Relaxed structures from a DFT study of a vacancy of Al in AlAs (F-43m)

They can include metastable forms and reference structures, such as a clean host or a free molecule. Learned potentials proposed many of the starting structures, and made any amorphous part.

A periodic cell (Al127As128, net moment 3 μB), relaxed in r2SCAN:
255
Lattice="-11.3575 11.3575 11.3575 11.3575 -11.3575 11.3575 11.3575 11.3575 -11.3575" pbc="T T T"
Al 11.346 8.539 -8.537
Al 8.538 11.347 -8.536
As 7.096 7.096 -7.094
As 12.773 7.109 -7.106
As 9.935 9.935 -7.091
As 7.109 12.774 -7.107
Al 5.676 5.676 -5.674
Al 11.353 5.684 -5.682
Al 8.516 8.516 -5.675
Al 5.684 11.354 -5.682
As 7.094 4.256 -4.253
As 12.776 4.263 -4.261
As 4.256 7.094 -4.253
As 9.936 7.097 -4.255
As 7.097 9.936 -4.255
As 4.263 12.776 -4.261
Al 5.673 2.835 -2.833
Al 11.357 2.841 -2.839
Al 17.035 2.841 -2.839
Al 2.835 5.673 -2.833
Al 8.516 5.676 -2.836
Al 14.195 5.681 -2.839
Al 5.676 8.516 -2.836
Al 11.357 8.518 -2.837
Al 2.841 11.357 -2.839
Al 8.518 11.357 -2.837
Al 5.68 14.196 -2.839
Al 2.841 17.035 -2.838
As 1.39 1.39 -1.388
As 7.098 1.418 -1.416
As 12.777 1.42 -1.418
As 18.452 1.422 -1.421
As 4.247 4.247 -1.413
As 9.938 4.259 -1.417
As 15.615 4.26 -1.42
As 1.418 7.098 -1.416
As 7.093 7.093 -1.416
As 12.777 7.099 -1.417
As 4.259 9.938 -1.417
As 9.936 9.937 -1.417
As 1.42 12.777 -1.418
As 7.098 12.777 -1.417
As 4.259 15.615 -1.419
As 1.422 18.453 -1.42
Al 5.675 -0.001 0.003
Al 11.357 0 0.003
Al 17.039 0 0.002
Al 2.816 2.816 0.011
Al 8.518 2.839 0.003
Al 14.197 2.839 0.002
Al -0.001 5.675 0.002
Al 5.672 5.672 0.006
Al 11.357 5.679 0.002
Al 2.839 8.518 0.003
Al 8.516 8.516 0.003
Al 0 11.357 0.003
Al 5.679 11.358 0.003
Al 2.839 14.197 0.002
Al 0 17.04 0.003
As 1.4 -1.4 1.403
As 7.098 -1.419 1.421
As 12.777 -1.421 1.424
As 18.452 -1.423 1.425
As -1.4 1.4 1.402
As 4.263 1.423 1.425
As 9.938 1.421 1.424
As 15.616 1.419 1.421
As 1.423 4.263 1.425
As 7.1 4.26 1.424
As 12.777 4.259 1.422
As -1.419 7.098 1.421
As 4.26 7.1 1.424
As 9.938 7.099 1.422
As 1.421 9.938 1.424
As 7.099 9.938 1.422
As -1.421 12.777 1.424
As 4.259 12.777 1.422
As 1.418 15.617 1.421
As -1.423 18.452 1.425
Al 5.673 -2.836 2.838
Al 11.357 -2.842 2.844
Al 17.035 -2.841 2.843
Al 2.819 0.011 2.821
Al 8.518 0 2.842
Al 14.197 0 2.842
Al 0.01 2.819 2.821
Al 5.68 2.841 2.844
Al 11.358 2.842 2.844
Al 17.041 2.836 2.837
Al -2.836 5.673 2.837
Al 2.841 5.68 2.844
Al 8.519 5.681 2.844
Al 14.199 5.677 2.84
Al 0 8.518 2.842
Al 5.681 8.519 2.844
Al 11.358 8.519 2.843
Al -2.842 11.357 2.844
Al 2.841 11.358 2.844
Al 8.518 11.358 2.843
Al -0.001 14.197 2.842
Al 5.677 14.199 2.841
Al -2.842 17.035 2.843
Al 2.835 17.041 2.838
As 7.095 -4.256 4.259
As 12.776 -4.264 4.266
As 4.249 -1.416 4.251
As 9.938 -1.42 4.261
As 15.615 -1.422 4.262
As 1.422 1.423 4.266
As 7.1 1.422 4.262
As 12.777 1.419 4.261
As -1.416 4.249 4.251
As 4.262 4.262 4.264
As 9.939 4.264 4.266
As 15.62 4.256 4.258
As -4.256 7.095 4.258
As 1.422 7.1 4.262
As 7.101 7.102 4.266
As 12.779 7.098 4.26
As -1.42 9.938 4.261
As 4.264 9.939 4.266
As 9.939 9.939 4.262
As -4.264 12.776 4.266
As 1.419 12.777 4.261
As 7.097 12.779 4.26
As -1.422 15.615 4.262
As 4.256 15.62 4.259
Al 5.677 -5.677 5.679
Al 11.354 -5.685 5.687
Al 2.835 -2.836 5.676
Al 8.516 -2.839 5.679
Al 14.196 -2.842 5.683
Al 0 0 5.679
Al 5.673 0.004 5.676
Al 11.357 0 5.681
Al -2.836 2.835 5.676
Al 2.841 2.842 5.683
Al 8.519 2.842 5.684
Al 14.198 2.839 5.679
Al -5.677 5.677 5.679
Al 0.004 5.674 5.675
Al 5.681 5.681 5.684
Al 11.361 5.685 5.687
Al -2.839 8.516 5.679
Al 2.841 8.519 5.684
Al 8.522 8.522 5.687
Al -5.685 11.354 5.687
Al 0 11.357 5.681
Al 5.685 11.361 5.687
Al -2.842 14.196 5.683
Al 2.838 14.199 5.679
As 7.096 -7.096 7.099
As 12.773 -7.11 7.112
As 4.256 -4.256 7.097
As 9.936 -4.258 7.1
As 1.418 -1.419 7.101
As 7.094 -1.419 7.096
As 12.777 -1.42 7.101
As -1.419 1.419 7.101
As 4.26 1.422 7.102
As 9.938 1.42 7.101
As -4.256 4.256 7.097
As 1.421 4.26 7.102
As 7.102 4.263 7.104
As 12.779 4.258 7.1
As -7.096 7.096 7.099
As -1.419 7.094 7.096
As 4.263 7.102 7.104
As 9.942 7.11 7.112
As -4.258 9.936 7.1
As 1.42 9.938 7.101
As 7.11 9.942 7.112
As -7.11 12.773 7.112
As -1.42 12.777 7.101
As 4.258 12.779 7.1
Al 11.349 -8.542 8.544
Al 8.516 -5.678 8.519
Al 5.677 -2.838 8.518
Al 11.357 -2.84 8.521
Al 2.839 0 8.52
Al 8.516 0 8.519
Al 0 2.839 8.52
Al 5.681 2.841 8.521
Al 11.358 2.84 8.521
Al -2.839 5.677 8.519
Al 2.841 5.681 8.522
Al 8.523 5.685 8.524
Al -5.678 8.517 8.519
Al 0 8.516 8.519
Al 5.685 8.523 8.524
Al 11.365 8.542 8.544
Al -8.542 11.349 8.544
Al -2.84 11.357 8.521
Al 2.84 11.358 8.521
Al 8.542 11.365 8.544
As 9.935 -7.095 9.937
As 7.098 -4.258 9.938
As 4.259 -1.419 9.94
As 9.937 -1.42 9.939
As 1.421 1.421 9.94
As 7.099 1.42 9.941
As -1.42 4.259 9.94
As 4.264 4.264 9.941
As 9.939 4.259 9.942
As -4.258 7.098 9.938
As 1.419 7.099 9.941
As 7.111 7.111 9.944
As -7.095 9.935 9.938
As -1.42 9.937 9.939
As 4.259 9.939 9.941
As 9.968 9.968 9.97
Al 8.538 -8.539 11.35
Al 5.684 -5.684 11.355
Al 2.841 -2.841 11.36
Al 8.518 -2.84 11.359
Al 0 0 11.36
Al 5.679 0 11.36
Al -2.841 2.841 11.36
Al 2.842 2.842 11.36
Al 8.518 2.84 11.36
Al -5.684 5.684 11.356
Al 0 5.679 11.36
Al 5.685 5.685 11.363
Al -8.539 8.539 11.351
Al -2.84 8.518 11.36
Al 2.84 8.518 11.36
Al 8.542 8.542 11.368
As 7.108 -7.108 12.775
As 4.263 -4.263 12.778
As 1.42 -1.421 12.779
As 7.098 -1.42 12.779
As -1.421 1.421 12.779
As 4.258 1.419 12.78
As -4.263 4.263 12.779
As 1.419 4.259 12.78
As 7.097 4.258 12.781
As -7.108 7.108 12.776
As -1.42 7.099 12.779
As 4.257 7.097 12.781
Al 5.68 -2.841 14.198
Al 2.839 0 14.2
Al 0 2.839 14.2
Al 5.676 2.838 14.201
Al -2.841 5.68 14.198
Al 2.838 5.676 14.201
As 4.26 -1.422 15.617
As 1.418 1.418 15.62
As -1.422 4.26 15.618
As 4.256 4.256 15.623
Al 2.84 -2.841 17.038
Al 0 0 17.043
Al -2.841 2.84 17.038
Al 2.835 2.835 17.045
As 1.423 -1.423 18.455
As -1.423 1.423 18.455

A periodic cell (Al127As128, net moment 1 μB), relaxed in r2SCAN:
255
Lattice="-11.3575 11.3575 11.3575 11.3575 -11.3575 11.3575 11.3575 11.3575 -11.3575" pbc="T T T"
Al 11.354 8.523 -8.516
Al 8.543 11.38 -8.513
As 7.098 7.098 -7.097
As 12.776 7.099 -7.099
As 9.934 9.935 -7.093
As 7.096 12.773 -7.094
Al 5.678 5.678 -5.68
Al 11.358 5.68 -5.679
Al 8.518 8.518 -5.678
Al 5.678 11.357 -5.678
As 7.099 4.26 -4.26
As 12.777 4.259 -4.259
As 4.258 7.098 -4.259
As 9.937 7.097 -4.259
As 7.097 9.936 -4.257
As 4.258 12.777 -4.259
As 9.934 12.772 -4.256
Al 11.358 2.839 -2.839
Al 17.045 2.843 -2.829
Al 8.519 5.678 -2.839
Al 14.196 5.681 -2.841
Al 5.678 8.517 -2.839
Al 11.355 8.524 -2.846
Al 2.839 11.359 -2.839
Al 8.518 11.357 -2.839
Al 5.684 14.195 -2.845
Al 2.841 17.036 -2.841
As 12.777 1.42 -1.419
As 18.472 1.425 -1.402
As 4.262 4.261 -1.423
As 9.938 4.258 -1.419
As 15.615 4.261 -1.42
As 1.422 7.103 -1.424
As 7.098 7.098 -1.419
As 12.776 7.103 -1.424
As 4.258 9.938 -1.419
As 9.937 9.938 -1.419
As 1.419 12.778 -1.42
As 7.098 12.777 -1.419
As 4.263 15.616 -1.423
As 1.421 18.455 -1.42
Al 0.002 0.028 0.04
Al 17.043 0.003 0.005
Al 2.85 2.81 -0.011
Al 8.518 2.838 -0.001
Al 14.198 2.839 0.001
Al 5.681 5.677 0.002
Al 11.357 5.681 -0.002
Al 2.837 8.521 0.002
Al 8.519 8.517 0.001
Al 5.678 11.359 0.001
Al 2.841 14.197 -0.002
Al -0.001 17.037 0.001
As 1.492 4.333 1.346
As 12.777 -1.42 1.42
As 18.466 -1.41 1.425
As 4.261 1.411 1.423
As 9.938 1.418 1.418
As 15.617 1.421 1.421
As 7.099 4.258 1.421
As 12.777 4.26 1.419
As 18.452 4.26 1.419
As 4.263 7.103 1.418
As 9.938 7.098 1.42
As 1.418 9.94 1.421
As 7.099 9.939 1.419
As 4.259 12.778 1.42
As 1.421 15.617 1.418
As -1.419 18.457 1.421
As 1.421 21.291 1.419
As -1.375 1.462 1.482
Al 5.667 -2.829 2.837
Al 11.356 -2.839 2.839
Al 17.042 -2.834 2.842
Al 2.794 0.034 2.841
Al 8.516 0.001 2.839
Al 14.197 0 2.839
Al 5.675 2.841 2.838
Al 11.357 2.84 2.839
Al 17.04 2.837 2.842
Al -2.81 5.64 2.837
Al 8.518 5.68 2.841
Al 14.198 5.678 2.84
Al 0.001 8.515 2.838
Al 5.683 8.523 2.846
Al 11.358 8.518 2.84
Al -2.839 11.356 2.839
Al 2.84 11.358 2.841
Al 8.519 11.359 2.841
Al 0 14.197 2.838
Al 5.679 14.198 2.84
Al -2.839 17.037 2.839
Al 2.838 17.038 2.84
Al 2.851 5.69 2.869
As 1.344 1.475 4.204
As -1.377 4.199 4.218
As 7.09 -4.252 4.258
As 12.776 -4.259 4.259
As 4.24 -1.402 4.253
As 9.936 -1.419 4.258
As 15.615 -1.42 4.26
As 7.096 1.421 4.258
As 12.777 1.42 4.258
As 4.261 4.256 4.268
As 9.938 4.261 4.261
As 15.617 4.258 4.258
As -4.243 7.081 4.254
As 1.417 7.102 4.267
As 7.1 7.099 4.263
As 12.777 7.098 4.259
As -1.419 9.936 4.258
As 4.26 9.94 4.263
As 9.938 9.938 4.26
As -4.259 12.776 4.258
As 1.421 12.778 4.261
As 7.099 12.778 4.26
As -1.42 15.617 4.259
As 4.258 15.617 4.259
Al 2.794 2.837 5.645
Al 5.675 -5.676 5.678
Al 11.356 -5.678 5.678
Al 2.834 -2.831 5.675
Al 8.513 -2.836 5.677
Al 14.196 -2.84 5.678
Al -0.001 0.027 5.651
Al 5.668 0.005 5.674
Al 11.356 0.002 5.677
Al -2.815 2.833 5.656
Al 8.516 2.84 5.678
Al 14.197 2.84 5.678
Al 0.002 5.64 5.651
Al -5.672 5.674 5.675
Al 5.679 5.679 5.683
Al 11.357 5.682 5.682
Al -2.835 8.509 5.674
Al 2.84 8.52 5.683
Al 8.519 8.521 5.683
Al -5.676 11.353 5.677
Al 0 11.356 5.678
Al 5.682 11.36 5.683
Al -2.838 14.195 5.678
Al 2.842 14.197 5.683
As 7.096 -7.097 7.097
As 4.255 -4.255 7.095
As 9.934 -4.258 7.096
As 1.413 -1.409 7.088
As 7.092 -1.415 7.094
As 12.778 -1.418 7.097
As 4.24 1.426 7.081
As 9.936 1.421 7.098
As -4.249 4.254 7.088
As 1.421 4.259 7.102
As 7.099 4.261 7.1
As 12.777 4.259 7.099
As -7.095 7.095 7.095
As -1.415 7.082 7.083
As 4.261 7.1 7.102
As 9.939 7.104 7.106
As -4.256 9.932 7.095
As 1.421 9.94 7.101
As 7.102 9.942 7.104
As -7.098 12.774 7.097
As -1.419 12.776 7.098
As 4.265 12.779 7.106
Al 11.359 -8.517 8.521
Al 8.513 -5.677 8.516
Al 14.194 -5.681 8.515
Al 5.675 -2.837 8.516
Al 11.351 -2.834 8.514
Al 2.834 0.004 8.51
Al 8.513 0.002 8.515
Al -0.003 2.837 8.514
Al 5.667 2.842 8.508
Al 11.356 2.84 8.518
Al -2.836 5.674 8.512
Al 2.839 5.679 8.518
Al 8.519 5.681 8.521
Al -5.677 8.515 8.516
Al 0.003 8.509 8.51
Al 5.681 8.521 8.521
Al 11.36 8.527 8.528
Al -8.517 11.353 8.516
Al -2.838 11.354 8.516
Al 2.842 11.359 8.522
Al 8.523 11.362 8.528
Al -5.675 14.191 8.514
As 9.929 -7.1 9.934
As 7.095 -4.257 9.936
As 4.255 -1.416 9.934
As 9.934 -1.417 9.937
As 1.418 1.421 9.937
As 7.09 1.422 9.931
As -1.419 4.258 9.937
As 4.259 4.261 9.939
As 9.937 4.259 9.938
As -4.256 7.095 9.934
As 1.421 7.099 9.939
As 7.101 7.102 9.941
As -7.097 9.935 9.936
As -1.419 9.931 9.932
As 4.263 9.941 9.941
As -4.258 12.774 9.937
As 9.943 9.953 9.955
Al 11.327 -5.666 11.345
Al 8.548 -8.516 11.398
Al 5.678 -5.678 11.357
Al 2.839 -2.837 11.356
Al 8.513 -2.837 11.356
Al 0.001 0.001 11.357
Al 5.675 0.001 11.355
Al 11.356 0.001 11.357
Al -2.839 2.84 11.357
Al 2.838 2.839 11.356
Al 8.514 2.84 11.354
Al -5.677 5.678 11.356
Al -0.001 5.678 11.357
Al 5.68 5.68 11.358
Al -8.518 8.518 11.358
Al -2.839 8.515 11.355
Al 2.841 8.52 11.358
Al 8.521 8.525 11.363
Al -5.678 11.353 11.357
Al 0 11.354 11.355
As 4.258 -4.259 12.776
As 9.929 -4.255 12.779
As 1.419 -1.42 12.777
As 7.096 -1.418 12.776
As -1.419 1.42 12.777
As 4.258 1.42 12.777
As 9.935 1.42 12.775
As -4.26 4.259 12.777
As 1.42 4.26 12.777
As 7.098 4.259 12.777
As -7.099 7.098 12.776
As -1.42 7.098 12.777
As 4.263 7.102 12.778
As -4.258 9.936 12.776
Al 5.687 -2.849 14.194
Al 2.842 -0.004 14.196
Al 0 2.84 14.197
Al 5.678 2.839 14.196
Al -2.844 5.682 14.197
Al 2.841 5.681 14.197
As 4.265 -1.427 15.615
As 1.421 1.418 15.616
As -1.422 4.261 15.616
As 4.259 4.259 15.616
Al 2.842 -2.843 17.035
Al 0 0 17.038
Al -2.839 2.84 17.038
Al 2.84 2.838 17.036
As 1.421 -1.422 18.454
As -1.419 1.421 18.458
As 1.418 4.258 18.454
As 1.417 1.411 21.292

A periodic cell (Al127As128, net moment 3 μB), relaxed in HSE06:
255
Lattice="-11.3653 11.3653 11.3653 11.3653 -11.3653 11.3653 11.3653 11.3653 -11.3653" pbc="T T T"
Al 11.365 8.526 -8.524
Al 8.544 11.386 -8.512
As 7.102 7.102 -7.101
As 12.784 7.104 -7.104
As 9.941 9.94 -7.1
As 7.098 12.783 -7.1
Al 5.68 5.682 -5.68
Al 11.364 5.683 -5.683
Al 8.521 8.522 -5.68
Al 5.68 11.363 -5.68
As 7.098 4.261 -4.257
As 12.785 4.262 -4.262
As 4.258 7.1 -4.257
As 9.942 7.102 -4.261
As 7.1 9.942 -4.259
As 4.26 12.784 -4.261
As 9.941 12.783 -4.257
Al 5.675 2.838 -2.834
Al 11.365 2.841 -2.841
Al 17.053 2.844 -2.835
Al 2.837 5.678 -2.835
Al 8.521 5.682 -2.839
Al 14.205 5.685 -2.843
Al 5.68 8.521 -2.839
Al 11.362 8.53 -2.847
Al 2.84 11.363 -2.839
Al 8.521 11.363 -2.839
Al 5.688 14.204 -2.847
Al 2.843 17.047 -2.843
As 12.785 1.421 -1.42
As 18.48 1.425 -1.408
As 4.248 4.258 -1.407
As 9.944 4.262 -1.42
As 15.625 4.264 -1.422
As 1.416 7.091 -1.408
As 7.098 7.1 -1.417
As 12.784 7.108 -1.425
As 4.258 9.94 -1.417
As 9.942 9.944 -1.419
As 1.42 12.786 -1.42
As 7.102 12.784 -1.419
As 4.266 15.626 -1.425
As 1.422 18.467 -1.422
Al 0.012 0.02 0.02
Al 17.053 0.004 0.004
Al 2.82 2.829 0.021
Al 8.523 2.841 0
Al 14.206 2.842 0
Al -0.013 5.662 0.021
Al 5.676 5.678 0.005
Al 11.364 5.685 -0.002
Al 2.837 8.518 0.005
Al 8.521 8.522 0.001
Al -0.001 11.365 0
Al 5.68 11.363 0.001
Al 2.843 14.206 -0.002
Al 0 17.048 0
As 12.785 -1.42 1.421
As 18.48 -1.408 1.425
As -1.395 1.447 1.446
As 4.266 1.418 1.418
As 9.944 1.419 1.42
As 15.627 1.422 1.422
As 1.391 4.234 1.449
As 7.103 4.261 1.422
As 12.785 4.263 1.42
As 4.248 7.09 1.425
As 9.944 7.103 1.421
As 1.419 9.945 1.422
As 7.098 9.94 1.422
As 4.261 12.786 1.421
As 9.943 12.785 1.421
As 1.421 15.627 1.42
As -1.42 18.469 1.422
Al 5.676 -2.835 2.839
Al 11.365 -2.841 2.842
Al 17.054 -2.835 2.845
Al 2.821 0.02 2.829
Al 8.523 0 2.841
Al 14.206 0 2.842
Al 5.68 2.841 2.842
Al 11.365 2.841 2.842
Al 17.05 2.841 2.841
Al -2.822 5.663 2.829
Al 8.523 5.683 2.842
Al 14.206 5.682 2.841
Al -0.001 8.522 2.842
Al 5.675 8.517 2.844
Al 11.365 8.524 2.842
Al -2.842 11.365 2.841
Al 2.841 11.365 2.842
Al 8.521 11.363 2.842
Al -0.001 14.207 2.842
Al 5.682 14.207 2.842
Al -2.842 17.048 2.842
Al 2.84 17.048 2.841
Al 2.819 5.661 2.854
As 1.396 1.446 4.237
As -1.395 4.237 4.236
As 7.098 -4.257 4.261
As 12.785 -4.262 4.262
As 4.249 -1.409 4.258
As 9.944 -1.42 4.262
As 15.625 -1.422 4.264
As 7.103 1.422 4.261
As 12.785 1.419 4.264
As 4.266 4.265 4.265
As 9.944 4.263 4.263
As 15.627 4.261 4.261
As -4.25 7.091 4.258
As 1.423 7.108 4.265
As 7.104 7.104 4.264
As 12.785 7.103 4.262
As -1.42 9.945 4.261
As 4.262 9.946 4.264
As 9.944 9.945 4.262
As -4.262 12.786 4.262
As 1.421 12.786 4.263
As 7.103 12.786 4.262
As -1.423 15.627 4.264
As 4.261 15.627 4.262
Al 5.68 -5.68 5.682
Al 11.364 -5.683 5.683
Al 2.837 -2.835 5.679
Al 8.521 -2.839 5.682
Al 14.205 -2.844 5.685
Al -0.013 0.02 5.663
Al 5.676 0.004 5.679
Al 11.364 -0.002 5.685
Al -2.821 2.829 5.662
Al 8.523 2.842 5.683
Al 14.206 2.841 5.683
Al 2.822 2.854 5.664
Al -5.677 5.678 5.679
Al 0.012 5.663 5.663
Al 5.684 5.685 5.685
Al 11.365 5.685 5.685
Al -2.838 8.518 5.679
Al 2.843 8.526 5.685
Al 8.524 8.526 5.685
Al -5.681 11.363 5.682
Al 0 11.365 5.683
Al 5.684 11.366 5.685
Al -2.844 14.206 5.685
Al 2.843 14.207 5.685
As 7.102 -7.102 7.102
As 12.784 -7.104 7.104
As 4.258 -4.258 7.1
As 9.942 -4.261 7.102
As 1.416 -1.408 7.091
As 7.099 -1.417 7.1
As 12.784 -1.426 7.109
As 4.25 1.425 7.092
As 9.944 1.421 7.103
As -4.25 4.257 7.091
As 1.423 4.265 7.108
As 7.104 4.264 7.105
As 12.785 4.262 7.103
As -7.1 7.1 7.1
As -1.417 7.091 7.091
As 4.264 7.106 7.106
As 9.945 7.108 7.108
As -4.259 9.94 7.1
As 1.422 9.946 7.105
As 7.106 9.948 7.108
As -7.103 12.784 7.102
As -1.421 12.786 7.103
As 4.266 12.787 7.108
Al 11.365 -8.524 8.526
Al 8.521 -5.68 8.522
Al 5.679 -2.839 8.521
Al 11.362 -2.848 8.531
Al 2.836 0.004 8.518
Al 8.521 0.001 8.522
Al -0.001 2.841 8.522
Al 5.676 2.844 8.518
Al 11.365 2.841 8.524
Al -2.838 5.678 8.518
Al 2.843 5.685 8.526
Al 8.524 5.685 8.527
Al -5.681 8.521 8.522
Al 0.002 8.518 8.518
Al 5.685 8.527 8.527
Al 11.368 8.53 8.53
Al -8.522 11.363 8.522
Al -2.841 11.363 8.522
Al 2.843 11.366 8.527
Al 8.527 11.369 8.53
As 9.941 -7.1 9.94
As 7.1 -4.259 9.942
As 4.258 -1.417 9.941
As 9.942 -1.419 9.944
As 1.419 1.422 9.945
As 7.098 1.422 9.94
As -1.42 4.261 9.945
As 4.262 4.264 9.946
As 9.944 4.262 9.945
As -4.259 7.1 9.941
As 1.422 7.104 9.946
As 7.106 7.108 9.948
As -7.101 9.942 9.942
As -1.42 9.94 9.94
As 4.266 9.948 9.948
As -9.942 12.783 9.94
As -4.261 12.784 9.944
As 9.948 9.957 9.957
Al 8.543 -8.511 11.385
Al 5.68 -5.68 11.363
Al 2.84 -2.839 11.363
Al 8.521 -2.839 11.363
Al -0.001 0 11.365
Al 5.68 0.001 11.363
Al -2.842 2.841 11.365
Al 2.84 2.842 11.365
Al 8.521 2.842 11.363
Al -5.681 5.682 11.363
Al 0 5.682 11.365
Al 5.684 5.685 11.366
Al -8.522 8.522 11.363
Al -2.841 8.522 11.363
Al 2.843 8.526 11.367
Al 8.527 8.53 11.37
Al -5.681 11.363 11.363
Al 0 11.363 11.363
As 7.098 -7.1 12.783
As 4.26 -4.261 12.784
As 9.941 -4.257 12.783
As 1.42 -1.42 12.786
As 7.102 -1.419 12.784
As 4.261 1.421 12.786
As 9.943 1.421 12.785
As -4.262 4.262 12.786
As 1.421 4.263 12.787
As 7.103 4.262 12.787
As -7.103 7.102 12.784
As -1.421 7.103 12.786
As 4.266 7.108 12.787
As -9.942 9.94 12.783
As -4.261 9.943 12.784
Al 5.688 -2.847 14.204
Al 2.843 -0.002 14.207
Al -0.001 2.841 14.207
Al 5.682 2.841 14.207
Al -2.844 5.685 14.206
Al 2.843 5.685 14.207
As 4.266 -1.425 15.627
As 1.421 1.42 15.627
As -1.422 4.263 15.627
As 4.261 4.262 15.628
Al 2.843 -2.844 17.047
Al 0 0 17.048
Al -2.842 2.842 17.048
Al 2.841 2.841 17.048
As 1.422 -1.422 18.467
As -1.42 1.422 18.469
